Relaxed structures: P212121 BaSiO3(001) on Fm-3m CaS(100)

5 cells of BaSiO3(001) on 8 of CaS(100), with [010] along [001]; the film is strained by +1.9% and −0.5% in the plane and −0.4% along its normal. The learned potential PET-MAD placed the film on the substrate, for up to three pairs of terminations. DFT then relaxed up to 6 Å on each side of the interface, with the rest of the substrate held and the rest of the film rigid, and the same atoms of each slab alone.

The interface (30 Ba, 56 Ca, 90 O, 56 S and 30 Si atoms), relaxed in r2SCAN+rVV10:
262
Lattice="4.0193 4.0193 0 -16.0772 16.0772 0 0 0 50.4" pbc="T T F"
S -2.006 2.008 7.206
S -6.026 6.027 7.206
S -2.006 6.027 7.206
S -10.045 10.046 7.206
S -6.026 10.046 7.206
S -14.064 14.066 7.206
S -10.045 14.066 7.206
S -14.064 18.085 7.206
Ca -4.016 4.017 7.288
Ca 0.003 4.017 7.288
Ca -8.035 8.036 7.288
Ca -4.016 8.036 7.288
Ca -12.055 12.055 7.288
Ca -8.035 12.055 7.288
Ca -16.074 16.074 7.288
Ca -12.055 16.074 7.288
Ca -2.007 2.009 10.046
Ca 2.012 2.009 10.046
Ca -6.027 6.028 10.046
Ca -2.007 6.028 10.046
Ca -10.046 10.047 10.046
Ca -6.027 10.047 10.046
Ca -14.065 14.067 10.046
Ca -10.046 14.067 10.046
S 0 -0.001 10.081
S -4.019 4.019 10.081
S 0 4.019 10.081
S -8.038 8.038 10.081
S -4.019 8.038 10.081
S -12.057 12.057 10.081
S -8.038 12.057 10.081
S -12.057 16.076 10.081
Ca 0 0 12.904
S -2.01 2.01 12.904
S 2.01 2.01 12.904
Ca -4.019 4.019 12.904
Ca 0 4.019 12.904
S -6.029 6.029 12.904
S -2.01 6.029 12.904
Ca -8.039 8.039 12.904
Ca -4.019 8.039 12.904
S -10.048 10.048 12.904
S -6.029 10.048 12.904
Ca -12.058 12.058 12.904
Ca -8.039 12.058 12.904
S -14.067 14.068 12.904
S -10.048 14.068 12.904
Ca -12.058 16.077 12.904
S 0 0 15.746
Ca -2.01 2.01 15.746
Ca 2.01 2.01 15.746
S -4.019 4.019 15.746
S 0 4.019 15.746
Ca -6.029 6.029 15.746
Ca -2.01 6.029 15.746
S -8.039 8.039 15.746
S -4.019 8.039 15.746
Ca -10.048 10.048 15.746
Ca -6.029 10.048 15.746
S -12.058 12.058 15.746
S -8.039 12.058 15.746
Ca -14.067 14.068 15.746
Ca -10.048 14.068 15.746
S -12.058 16.077 15.746
Ca 0 0 18.588
S -2.01 2.01 18.588
S 2.01 2.01 18.588
Ca -4.019 4.019 18.588
Ca 0 4.019 18.588
S -6.029 6.029 18.588
S -2.01 6.029 18.588
Ca -8.039 8.039 18.588
Ca -4.019 8.039 18.588
S -10.048 10.048 18.588
S -6.029 10.048 18.588
Ca -12.058 12.058 18.588
Ca -8.039 12.058 18.588
S -14.067 14.068 18.588
S -10.048 14.068 18.588
Ca -12.058 16.077 18.588
S -0.006 4.017 21.345
S -12.07 16.083 21.349
S 0.025 0.042 21.427
Ca 2.041 2.046 21.412
Ca 2.004 6.023 21.374
Ca -6.03 10.058 21.418
S -8.091 12.018 21.428
Ca -10.004 14.056 21.432
Ca -10.064 18.093 21.384
S -3.976 4.011 21.461
Ca -2.031 6.083 21.451
S -8.023 8.034 21.456
S -4.052 8.008 21.457
Ca -2.023 9.998 21.489
S -12.071 12.106 21.466
Ca -6.085 14.03 21.498
Ca -0.048 3.981 23.971
Ca -12.096 16.047 23.985
S 2.026 5.958 24.22
S -6.003 10.113 24.208
S -10.158 18.14 24.227
Ca 0.095 0.134 24.348
S 2.096 2.117 24.349
S -1.904 6.036 24.345
Ca -7.914 8.045 24.33
Ca -4.196 7.991 24.339
S -1.996 9.827 24.347
Ca -8.193 11.892 24.294
S -6.249 13.993 24.332
S -10.049 14.188 24.292
Ca -3.834 4.012 24.401
Ca -12.082 12.282 24.393
O -7.389 7.822 26.601
O -8.346 11.465 26.601
O 0.133 0.263 26.694
O -4.655 8.018 26.71
O -3.398 3.684 26.819
O -12.453 12.895 26.785
Ba 1.324 4.743 27.13
Ba -11.693 17.639 27.138
Ba -2.096 7.646 27.165
Ba -5.733 11.03 27.202
Ba -8.623 14.211 27.166
Si -6.04 7.653 27.44
O -6.149 13.551 27.722
O -11.029 15.114 27.732
O 1.907 2.161 27.839
O -1.177 5.116 27.8
Si -9.167 10.767 27.796
Si 0.62 1.203 27.896
Si -12.202 14.023 27.887
Si -2.623 4.435 27.998
O -13.58 14.933 28.2
O -0.686 2.177 28.269
O -6.022 6.226 28.319
O -9.968 12.059 28.486
O -3.519 5.703 28.601
O -6.117 8.73 28.74
O -8.027 10.405 28.964
O -15.356 16.415 29.317
O -2.567 3.494 29.384
O -12.011 13.352 29.409
Si -4.919 5.697 29.487
Si -7.415 9.065 29.738
Si -14.274 15.212 29.698
Si -1.402 2.373 29.755
O -1.485 8.245 29.812
Si -10.924 12.179 29.832
O -4.452 11.898 29.935
O 1.776 5.075 30.125
O -11.159 17.957 30.06
O -7.776 14.899 30.159
Ba -0.749 5.805 30.508
Ba 2.326 2.525 30.619
Ba -4.084 9.228 30.593
Ba -7.195 12.436 30.586
Ba -10.497 15.488 30.6
O -4.695 6.614 30.774
O -13.286 15.782 30.821
O -0.424 2.979 30.866
O -9.987 12.745 31.008
O -6.738 9.669 31.068
O 3.198 3.438 32.929
O -0.017 6.654 32.929
O -3.233 9.869 32.929
O -6.448 13.084 32.929
O -9.663 16.3 32.929
Ba -1.161 2.168 33.256
Ba -4.377 5.383 33.256
Ba -7.592 8.599 33.256
Ba -10.808 11.814 33.256
Ba -14.023 15.03 33.256
O 1.386 1.563 33.825
O -1.83 4.779 33.825
O -5.045 7.994 33.825
O -8.261 11.21 33.825
O -11.476 14.425 33.825
Si -0.531 5.683 34.097
Si -3.746 8.899 34.097
Si -6.962 12.114 34.097
Si -10.177 15.329 34.097
Si -13.393 18.545 34.097
O 0.699 4.628 34.467
O -2.517 7.843 34.467
O -5.732 11.058 34.467
O -8.947 14.274 34.467
O -12.163 17.489 34.467
O 2.546 3.261 35.555
O -0.67 6.477 35.555
O -3.885 9.692 35.555
O -7.1 12.907 35.555
O -10.316 16.123 35.555
Si 1.486 4.49 35.927
Si -1.729 7.705 35.927
Si -4.945 10.921 35.927
Si -8.16 14.136 35.927
Si -11.376 17.351 35.927
O -1.66 1.79 36.205
O -4.875 5.005 36.205
O -8.091 8.22 36.205
O -11.306 11.436 36.205
O -14.521 14.651 36.205
Ba 0.97 1.109 36.77
Ba -2.245 4.324 36.77
Ba -5.461 7.54 36.77
Ba -8.676 10.755 36.77
Ba -11.892 13.971 36.77
O 0.533 3.947 37.095
O -2.682 7.162 37.095
O -5.898 10.378 37.095
O -9.113 13.593 37.095
O -12.329 16.809 37.095
O 0.108 0.39 39.107
O -3.108 3.605 39.107
O -6.323 6.821 39.107
O -9.539 10.036 39.107
O -12.754 13.252 39.107
Ba 1.219 4.876 39.452
Ba -1.997 8.091 39.452
Ba -5.212 11.307 39.452
Ba -8.427 14.522 39.452
Ba -11.643 17.738 39.452
O 1.888 2.258 40.103
O -1.327 5.473 40.103
O -4.543 8.689 40.103
O -7.758 11.904 40.103
O -10.974 15.12 40.103
Si 0.571 1.348 40.303
Si -2.645 4.563 40.303
Si -5.86 7.779 40.303
Si -9.076 10.994 40.303
Si -12.291 14.209 40.303
O -0.693 2.376 40.615
O -3.908 5.591 40.615
O -7.123 8.806 40.615
O -10.339 12.022 40.615
O -13.554 15.237 40.615
O -2.516 3.765 41.754
O -5.731 6.98 41.754
O -8.947 10.195 41.754
O -12.162 13.411 41.754
O -15.378 16.626 41.754
Si -1.397 2.572 42.135
Si -4.612 5.787 42.135
Si -7.827 9.003 42.135
Si -11.043 12.218 42.135
Si -14.258 15.434 42.135
O 1.74 5.283 42.43
O -1.475 8.498 42.43
O -4.691 11.714 42.43
O -7.906 14.929 42.43
O -11.121 18.145 42.43
Ba 2.286 2.715 42.88
Ba -0.929 5.931 42.88
Ba -4.144 9.146 42.88
Ba -7.36 12.362 42.88
Ba -10.575 15.577 42.88
O -0.349 3.19 43.157
O -3.565 6.406 43.157
O -6.78 9.621 43.157
O -9.996 12.836 43.157
O -13.211 16.052 43.157

The strained slab of P212121 BaSiO3(001) alone (30 Ba, 90 O and 30 Si atoms), relaxed in r2SCAN+rVV10:
150
Lattice="4.0193 4.0193 0 -16.0772 16.0772 0 0 0 30.24" pbc="T T F"
O -0.045 0.313 6.963
O -3.259 3.528 6.963
O -6.474 6.744 6.962
O -9.691 9.959 6.963
O -12.905 13.175 6.962
Ba 1.223 4.891 7.27
Ba -1.992 8.107 7.27
Ba -5.208 11.323 7.27
Ba -8.423 14.537 7.27
Ba -11.638 17.753 7.27
O 1.874 2.239 7.718
O -1.342 5.455 7.719
O -4.557 8.67 7.72
O -7.772 11.885 7.717
O -10.988 15.101 7.719
Si 0.564 1.351 8.001
Si -2.652 4.567 8.001
Si -5.867 7.782 8.001
Si -9.082 10.998 8
Si -12.298 14.213 8
O -0.636 2.465 8.378
O -3.853 5.68 8.378
O -7.067 8.896 8.377
O -10.282 12.112 8.378
O -13.499 15.326 8.378
O -2.466 3.856 9.516
O -5.681 7.07 9.515
O -8.895 10.287 9.515
O -12.112 13.502 9.515
O -15.327 16.717 9.515
Si -1.434 2.594 9.831
Si -4.65 5.81 9.832
Si -7.865 9.025 9.831
Si -11.08 12.241 9.831
Si -14.296 15.456 9.831
O 1.677 5.295 10.032
O -1.539 8.51 10.034
O -4.755 11.727 10.033
O -7.969 14.941 10.032
O -11.185 18.157 10.033
Ba 2.27 2.743 10.683
Ba -0.945 5.958 10.683
Ba -4.161 9.174 10.683
Ba -7.376 12.389 10.683
Ba -10.592 15.605 10.683
O -0.471 3.067 11.022
O -3.687 6.283 11.022
O -6.902 9.498 11.022
O -10.118 12.713 11.022
O -13.333 15.929 11.022
O 3.178 3.457 13.037
O -0.037 6.672 13.037
O -3.253 9.887 13.037
O -6.468 13.103 13.037
O -9.683 16.318 13.037
Ba -1.181 2.187 13.364
Ba -4.397 5.402 13.364
Ba -7.612 8.617 13.364
Ba -10.828 11.833 13.364
Ba -14.043 15.048 13.364
O 1.366 1.582 13.933
O -1.85 4.797 13.933
O -5.065 8.013 13.933
O -8.281 11.228 13.933
O -11.496 14.444 13.933
Si -0.551 5.702 14.205
Si -3.766 8.917 14.205
Si -6.982 12.133 14.205
Si -10.197 15.348 14.205
Si -13.413 18.563 14.205
O 0.679 4.646 14.575
O -2.536 7.861 14.575
O -5.752 11.077 14.575
O -8.967 14.292 14.575
O -12.183 17.508 14.575
O 2.526 3.28 15.663
O -0.689 6.495 15.663
O -3.905 9.71 15.663
O -7.12 12.926 15.663
O -10.336 16.141 15.663
Si 1.466 4.508 16.035
Si -1.749 7.724 16.035
Si -4.965 10.939 16.035
Si -8.18 14.155 16.035
Si -11.396 17.37 16.035
O -1.68 1.808 16.313
O -4.895 5.024 16.313
O -8.11 8.239 16.313
O -11.326 11.454 16.313
O -14.541 14.67 16.313
Ba 0.95 1.127 16.878
Ba -2.265 4.343 16.878
Ba -5.481 7.558 16.878
Ba -8.696 10.774 16.878
Ba -11.912 13.989 16.878
O 0.513 3.966 17.203
O -2.702 7.181 17.203
O -5.918 10.396 17.203
O -9.133 13.612 17.203
O -12.348 16.827 17.203
O 0.088 0.408 19.215
O -3.128 3.624 19.215
O -6.343 6.839 19.215
O -9.559 10.055 19.215
O -12.774 13.27 19.215
Ba 1.199 4.894 19.561
Ba -2.017 8.11 19.561
Ba -5.232 11.325 19.561
Ba -8.447 14.541 19.561
Ba -11.663 17.756 19.561
O 1.868 2.277 20.211
O -1.347 5.492 20.211
O -4.563 8.707 20.211
O -7.778 11.923 20.211
O -10.993 15.138 20.211
Si 0.551 1.366 20.411
Si -2.665 4.582 20.411
Si -5.88 7.797 20.411
Si -9.096 11.012 20.411
Si -12.311 14.228 20.411
O -0.713 2.394 20.723
O -3.928 5.609 20.723
O -7.143 8.825 20.723
O -10.359 12.04 20.723
O -13.574 15.256 20.723
O -2.536 3.783 21.862
O -5.751 6.998 21.862
O -8.967 10.214 21.862
O -12.182 13.429 21.862
O -15.398 16.645 21.862
Si -1.416 2.591 22.243
Si -4.632 5.806 22.243
Si -7.847 9.021 22.243
Si -11.063 12.237 22.243
Si -14.278 15.452 22.243
O 1.72 5.301 22.538
O -1.495 8.517 22.538
O -4.71 11.732 22.538
O -7.926 14.948 22.538
O -11.141 18.163 22.538
Ba 2.267 2.734 22.989
Ba -0.949 5.949 22.989
Ba -4.164 9.165 22.989
Ba -7.38 12.38 22.989
Ba -10.595 15.595 22.989
O -0.369 3.209 23.265
O -3.585 6.424 23.265
O -6.8 9.64 23.265
O -10.016 12.855 23.265
O -13.231 16.07 23.265
